Relaxed surfaces of BaZr4N6 (P2/c)

Miller indices refer to the conventional cell with roughly a = 9.1 Å, b = 6.6 Å, c = 5.7 Å, beta = 90.5°. A slab's termination, or an adsorbate's site, needn't be the most stable one. Unless it was free, the lattice is the bulk crystal's, which may come from another functional.

A (100) slab (4 Ba, 24 N and 16 Zr atoms), relaxed in r2SCAN:
44
Lattice="5.6811 0 0 0 6.5518 0 0 0 34.2204" pbc="T T F"
Ba 4.227 5.834 8.283
N 3.29 0.831 10.073
N 3.29 4.255 10.07
N 0.34 5.819 10.102
N 0.415 2.541 10.171
Zr 2.322 2.54 10.915
Zr 5.171 0.933 11.13
Zr 5.167 4.15 11.109
Zr 2.262 5.825 11.105
N 1.363 0.883 12.484
N 4.197 2.542 12.494
N 1.366 4.188 12.489
N 4.174 5.825 12.545
Zr 0.406 2.552 13.921
Zr 3.232 4.16 13.892
Zr 3.268 0.887 13.954
Zr 0.417 5.809 13.977
N 5.177 0.882 14.943
N 2.278 2.532 14.866
N 5.122 4.172 14.864
N 2.326 5.835 14.958
Ba 1.272 1.364 17.097
Ba 4.048 5.188 17.123
N 2.995 0.717 19.262
N 0.144 5.67 19.277
N 0.199 2.38 19.356
N 3.043 4.02 19.355
Zr 4.903 0.743 20.243
Zr 2.089 2.392 20.328
Zr 4.914 4 20.299
Zr 2.052 5.664 20.266
N 1.146 0.727 21.676
N 3.954 2.364 21.732
N 1.123 4.01 21.726
N 3.957 5.669 21.736
Zr 3.059 0.727 23.115
Zr 0.154 2.402 23.111
Zr 0.15 5.619 23.091
Zr 2.998 4.012 23.305
N 4.905 4.011 24.05
N 4.98 0.733 24.119
N 2.031 5.721 24.148
N 2.031 2.296 24.15
Ba 1.094 0.718 25.937

A (100) slab (4 Ba, 24 N and 16 Zr atoms), relaxed in r2SCAN with the first 18 atoms held:
44
Lattice="5.6811 0 0 0 6.5518 0 0 0 32.0601" pbc="T T F"
N 2.434 2.451 12.708
N 5.275 4.1 12.708
N 5.326 0.797 12.79
N 2.485 5.755 12.79
Ba 1.42 1.343 14.95
Ba 4.261 5.209 14.95
N 3.196 0.797 17.11
N 0.355 5.755 17.11
N 0.406 2.451 17.192
N 3.247 4.1 17.192
Zr 5.101 0.813 18.106
Zr 2.294 2.469 18.138
Zr 5.135 4.083 18.138
Zr 2.261 5.739 18.106
N 1.33 0.801 19.555
N 4.171 2.456 19.555
N 1.33 4.096 19.555
N 4.171 5.751 19.555
N 3.407 0.817 8.056
N 0.56 2.455 8.06
N 3.401 4.096 8.06
N 0.566 5.735 8.056
Zr 5.296 0.815 8.846
Zr 2.456 2.452 8.825
Zr 5.296 4.1 8.825
Zr 2.455 5.737 8.846
N 1.511 0.809 10.401
N 4.351 2.452 10.405
N 1.51 4.099 10.405
N 4.352 5.743 10.401
Zr 0.548 2.472 11.701
Zr 3.388 4.079 11.701
Zr 3.421 0.818 11.755
Zr 0.581 5.734 11.755
Zr 0.371 2.472 20.914
Zr 3.211 4.079 20.914
Zr 3.252 0.811 21.004
Zr 0.411 5.741 21.004
N 2.241 2.455 21.929
N 5.082 4.097 21.929
N 5.165 0.804 22.014
N 2.324 5.748 22.014
Ba 1.16 1.482 24.049
Ba 4 5.07 24.049
